Relaxed structures: I4/mcm Mo5Ge3(110) on Fm-3m Cu(110)

1 cell of Mo5Ge3(110) on 4 of Cu(110), with [001] along [1-10]; the film is strained by +2.7% and +1.9% in the plane and −1.4% along its normal. The learned potential PET-MAD placed the film on the substrate, for up to three pairs of terminations. DFT then relaxed up to 6 Å on each side of the interface, with the rest of the substrate held and the rest of the film rigid, and the same atoms of each slab alone.

The interface (40 Cu, 12 Ge and 20 Mo atoms), relaxed in r2SCAN+rVV10:
72
Lattice="-5.0479 0 0 -2.5239 -7.1388 0 0 0 38.4" pbc="T T F"
Cu -6.306 -5.356 6.621
Cu -3.782 -5.356 6.621
Cu -3.782 -1.787 6.621
Cu -1.258 -1.787 6.621
Cu -5.044 -3.571 7.756
Cu -2.52 -3.571 7.756
Cu -5.044 -0.002 7.756
Cu -2.52 -0.002 7.756
Cu -6.305 -5.354 9.053
Cu -3.781 -5.354 9.053
Cu -3.781 -1.784 9.053
Cu -1.257 -1.784 9.053
Cu -5.046 -3.57 10.288
Cu -2.523 -3.57 10.288
Cu -5.046 0 10.288
Cu -2.523 0 10.288
Cu -6.31 -5.354 11.526
Cu -3.786 -5.354 11.526
Cu -3.786 -1.785 11.526
Cu -1.262 -1.785 11.526
Cu -5.05 -3.57 12.808
Cu -2.526 -3.57 12.803
Cu -2.523 -0.001 12.788
Cu -0.004 0 12.789
Cu -6.313 -5.342 14.077
Cu -3.786 -5.338 14.077
Cu -3.79 -1.797 14.077
Cu -1.268 -1.802 14.078
Cu -5.043 -7.136 15.241
Cu -0.011 -0.004 15.241
Cu -5.054 -3.57 15.335
Cu -2.53 -3.57 15.329
Cu -6.321 -5.189 16.694
Cu -3.789 -5.217 16.68
Cu -3.79 -1.953 16.695
Cu -1.274 -1.925 16.682
Cu -5.038 -0.001 17.546
Cu -2.553 -0.002 17.545
Cu -5.056 -3.573 18.18
Cu -2.532 -3.571 18.218
Mo -6.291 -5.784 19.464
Mo -3.826 -1.36 19.463
Ge -1.273 -0.004 19.503
Mo -3.846 -4.654 20.403
Mo -1.215 -2.492 20.403
Ge -6.347 -4.731 21.745
Ge -3.763 -2.414 21.745
Mo -5.045 0 21.797
Mo -2.545 -0.007 21.797
Mo -3.817 -4.689 23.027
Mo -1.246 -2.457 23.027
Mo -6.307 -5.743 24.117
Mo -3.805 -1.404 24.117
Ge -1.27 -0.004 24.073
Ge -5.056 -3.573 25.158
Ge -2.532 -3.574 25.161
Mo -3.793 -5.76 26.207
Mo -1.272 -1.386 26.208
Ge -3.794 -0.004 26.27
Mo -6.317 -4.693 27.244
Mo -3.797 -2.454 27.242
Ge -3.791 -4.712 28.563
Ge -1.274 -2.43 28.564
Mo -5.048 -0.004 28.586
Mo -2.544 -0.003 28.584
Mo -6.313 -4.759 29.886
Mo -3.797 -2.385 29.892
Mo -3.795 -5.732 30.873
Mo -1.269 -1.411 30.874
Ge -3.789 -0.004 31.021
Ge -5.062 -3.568 31.903
Ge -2.538 -3.573 31.898

The strained slab of I4/mcm Mo5Ge3(110) alone (12 Ge and 20 Mo atoms), relaxed in r2SCAN+rVV10:
32
Lattice="-5.0479 0 0 -2.5239 -7.1388 0 0 0 25.92" pbc="T T F"
Ge -1.273 -0.007 6.512
Mo -6.319 -5.971 6.901
Mo -3.798 -1.183 6.9
Mo -3.837 -4.786 7.901
Mo -1.232 -2.368 7.902
Ge -6.345 -4.703 9.059
Ge -3.772 -2.45 9.059
Mo -2.534 -0.014 9.102
Mo -0.01 -0.001 9.102
Mo -3.819 -4.693 10.412
Mo -1.25 -2.461 10.413
Mo -6.309 -5.746 11.443
Mo -3.808 -1.409 11.444
Ge -1.272 -0.008 11.415
Ge -5.058 -3.577 12.518
Ge -2.534 -3.577 12.521
Mo -3.795 -5.763 13.567
Mo -1.274 -1.39 13.569
Ge -3.796 -0.008 13.63
Mo -6.319 -4.697 14.604
Mo -3.799 -2.458 14.602
Ge -3.793 -4.716 15.924
Ge -1.276 -2.434 15.924
Mo -2.546 -0.006 15.944
Mo -0.003 -0.008 15.946
Mo -6.316 -4.763 17.247
Mo -3.799 -2.388 17.252
Mo -3.798 -5.736 18.233
Mo -1.271 -1.415 18.235
Ge -3.791 -0.008 18.381
Ge -5.064 -3.572 19.263
Ge -2.541 -3.577 19.258

The interface (40 Cu, 12 Ge and 20 Mo atoms), relaxed in r2SCAN+rVV10:
72
Lattice="-5.0479 0 0 -2.5239 -7.1388 0 0 0 40.32" pbc="T T F"
Cu -6.306 -5.356 7.386
Cu -3.782 -5.356 7.386
Cu -3.782 -1.787 7.386
Cu -1.258 -1.787 7.386
Cu -5.044 -3.571 8.522
Cu -2.52 -3.571 8.522
Cu -5.044 -0.002 8.522
Cu -2.52 -0.002 8.522
Cu -6.305 -5.354 9.819
Cu -3.781 -5.354 9.819
Cu -3.781 -1.784 9.819
Cu -1.257 -1.784 9.819
Cu -5.046 -3.57 11.054
Cu -2.523 -3.57 11.054
Cu -5.046 0 11.054
Cu -2.523 0 11.054
Cu -6.31 -5.354 12.292
Cu -3.786 -5.354 12.292
Cu -3.786 -1.785 12.292
Cu -1.262 -1.785 12.292
Cu -2.53 -3.563 13.542
Cu -2.522 -0.006 13.542
Cu -2.53 -7.137 13.587
Cu -5.045 -3.572 13.587
Cu -6.313 -5.353 14.813
Cu -3.789 -5.354 14.832
Cu -3.803 -1.781 14.834
Cu -1.252 -1.789 14.835
Cu -2.532 -3.549 16.006
Cu -2.523 -0.021 16.005
Cu -5.056 -3.554 16.163
Cu -5.049 -0.016 16.162
Cu -6.314 -5.357 17.281
Cu -3.792 -5.353 17.337
Cu -3.794 -1.807 17.407
Cu -1.256 -1.761 17.412
Cu -5.093 -7.091 18.395
Cu -2.483 -3.624 18.395
Cu -4.947 -3.518 18.845
Cu -0.1 -0.02 18.837
Ge -6.301 -5.338 19.804
Ge -5.041 -1.757 20.607
Mo -2.56 -3.024 20.805
Mo -2.47 -0.476 20.821
Mo -2.577 -6.498 21.76
Mo -4.984 -4.152 21.756
Ge -5.05 -6.46 23.064
Ge -2.511 -4.181 23.056
Mo -1.243 -1.778 23.073
Mo -3.791 -1.729 23.072
Mo -2.546 -6.447 24.377
Mo -5.014 -4.196 24.376
Mo -2.515 -3.139 25.433
Ge -5.041 -1.754 25.37
Mo -2.52 -0.369 25.433
Ge -6.303 -5.324 26.484
Ge -3.78 -5.323 26.48
Mo -5.043 -3.136 27.531
Mo -5.04 -0.371 27.529
Ge -2.517 -1.754 27.592
Mo -5.065 -6.449 28.572
Mo -2.497 -4.198 28.572
Ge -2.572 -6.451 29.868
Ge -4.987 -4.193 29.868
Mo -3.769 -1.786 29.921
Mo -1.265 -1.725 29.917
Mo -5.21 -6.503 31.221
Mo -2.347 -4.145 31.229
Mo -5.024 -3.124 32.128
Mo -5.053 -0.379 32.123
Ge -2.508 -1.756 32.374
Ge -3.784 -5.323 33.007

The strained slab of I4/mcm Mo5Ge3(110) alone (12 Ge and 20 Mo atoms), relaxed in r2SCAN+rVV10:
32
Lattice="-5.0479 0 0 -2.5239 -7.1388 0 0 0 26.88" pbc="T T F"
Ge -6.304 -5.323 6.932
Ge -5.042 -1.753 7.528
Mo -2.499 -3.097 7.811
Mo -2.539 -0.411 7.812
Mo -2.698 -6.483 8.728
Mo -4.863 -4.163 8.728
Mo -1.251 -1.802 10.006
Mo -3.786 -1.705 10.006
Ge -5.085 -6.467 10.054
Ge -2.476 -4.178 10.054
Mo -2.568 -6.452 11.34
Mo -4.993 -4.193 11.34
Ge -5.043 -1.754 12.329
Mo -2.516 -3.138 12.393
Mo -2.521 -0.369 12.393
Ge -6.305 -5.323 13.443
Ge -3.781 -5.323 13.44
Mo -5.044 -3.136 14.49
Mo -5.042 -0.37 14.488
Ge -2.518 -1.754 14.551
Mo -5.066 -6.448 15.531
Mo -2.498 -4.198 15.531
Ge -2.573 -6.451 16.828
Ge -4.989 -4.193 16.828
Mo -3.77 -1.786 16.88
Mo -1.266 -1.724 16.876
Mo -5.211 -6.502 18.181
Mo -2.348 -4.145 18.188
Mo -5.026 -3.123 19.087
Mo -5.054 -0.379 19.082
Ge -2.509 -1.755 19.333
Ge -3.785 -5.323 19.967

The interface (40 Cu, 12 Ge and 20 Mo atoms), relaxed in r2SCAN+rVV10:
72
Lattice="-5.0479 0 0 -2.5239 -7.1388 0 0 0 38.4" pbc="T T F"
Cu -6.306 -5.356 6.68
Cu -3.782 -5.356 6.68
Cu -3.782 -1.787 6.68
Cu -1.258 -1.787 6.68
Cu -5.044 -3.571 7.815
Cu -2.52 -3.571 7.815
Cu -5.044 -0.002 7.815
Cu -2.52 -0.002 7.815
Cu -6.305 -5.354 9.113
Cu -3.781 -5.354 9.113
Cu -3.781 -1.784 9.113
Cu -1.257 -1.784 9.113
Cu -5.046 -3.57 10.348
Cu -2.523 -3.57 10.348
Cu -5.046 0 10.348
Cu -2.523 0 10.348
Cu -6.31 -5.354 11.586
Cu -3.786 -5.354 11.586
Cu -3.786 -1.785 11.586
Cu -1.262 -1.785 11.586
Cu -2.528 -3.569 12.835
Cu -2.524 -0.001 12.834
Cu -2.525 -7.134 12.879
Cu -5.051 -3.575 12.879
Cu -6.313 -5.354 14.123
Cu -3.789 -5.355 14.122
Cu -3.802 -1.782 14.109
Cu -1.253 -1.788 14.109
Cu -2.528 -3.556 15.302
Cu -2.529 -0.015 15.302
Cu -5.051 -3.565 15.438
Cu -0.006 -0.005 15.439
Cu -6.314 -5.355 16.615
Cu -3.791 -5.354 16.611
Cu -3.791 -1.785 16.642
Cu -1.266 -1.786 16.643
Cu -5.051 -7.134 17.722
Cu -2.531 -3.575 17.722
Cu -5.051 -3.384 18.126
Cu -5.055 -0.191 18.128
Ge -6.296 -5.361 19.162
Ge -3.772 -5.353 19.161
Ge -5.028 -1.789 20.092
Mo -2.52 -3.058 20.229
Mo -2.488 -0.518 20.229
Mo -2.516 -6.519 21.197
Mo -5.022 -4.197 21.198
Ge -5.034 -6.52 22.526
Ge -2.505 -4.196 22.526
Mo -3.786 -1.785 22.532
Mo -1.226 -1.792 22.532
Mo -2.515 -6.46 23.833
Mo -5.022 -4.256 23.833
Ge -5.03 -1.788 24.829
Mo -2.504 -3.173 24.892
Mo -2.509 -0.404 24.892
Ge -6.293 -5.358 25.943
Ge -3.769 -5.358 25.939
Mo -5.032 -3.164 27.007
Ge -2.509 -1.788 27.026
Mo -5.029 -0.414 27.006
Mo -5.026 -6.51 28.039
Mo -2.513 -4.205 28.04
Ge -2.502 -6.458 29.374
Ge -5.041 -4.256 29.373
Mo -3.766 -1.789 29.354
Mo -1.253 -1.787 29.354
Mo -5.022 -6.616 30.592
Mo -2.512 -4.098 30.596
Mo -5.03 -2.963 31.521
Mo -5.022 -0.619 31.52
Ge -2.499 -1.79 31.803

The strained slab of I4/mcm Mo5Ge3(110) alone (12 Ge and 20 Mo atoms), relaxed in r2SCAN+rVV10:
32
Lattice="-5.0479 0 0 -2.5239 -7.1388 0 0 0 25.92" pbc="T T F"
Ge -6.295 -5.359 6.711
Ge -3.771 -5.36 6.65
Ge -5.031 -1.791 7.487
Mo -2.526 -3.116 7.69
Mo -2.489 -0.465 7.69
Mo -2.543 -6.547 8.713
Mo -4.996 -4.174 8.713
Ge -5.044 -6.527 9.988
Ge -2.495 -4.193 9.988
Mo -3.784 -1.783 9.966
Mo -1.23 -1.799 9.966
Mo -2.526 -6.465 11.315
Mo -5.013 -4.256 11.316
Ge -5.031 -1.791 12.289
Mo -2.505 -3.176 12.352
Mo -2.51 -0.406 12.352
Ge -6.293 -5.361 13.403
Ge -3.769 -5.36 13.399
Mo -5.033 -3.167 14.466
Ge -2.509 -1.791 14.486
Mo -5.029 -0.416 14.466
Mo -5.027 -6.513 15.499
Mo -2.514 -4.208 15.499
Ge -2.503 -6.461 16.834
Ge -5.042 -4.258 16.832
Mo -3.767 -1.792 16.814
Mo -1.254 -1.79 16.814
Mo -5.023 -6.618 18.052
Mo -2.513 -4.101 18.056
Mo -5.031 -2.966 18.981
Mo -5.023 -0.622 18.98
Ge -2.5 -1.792 19.263
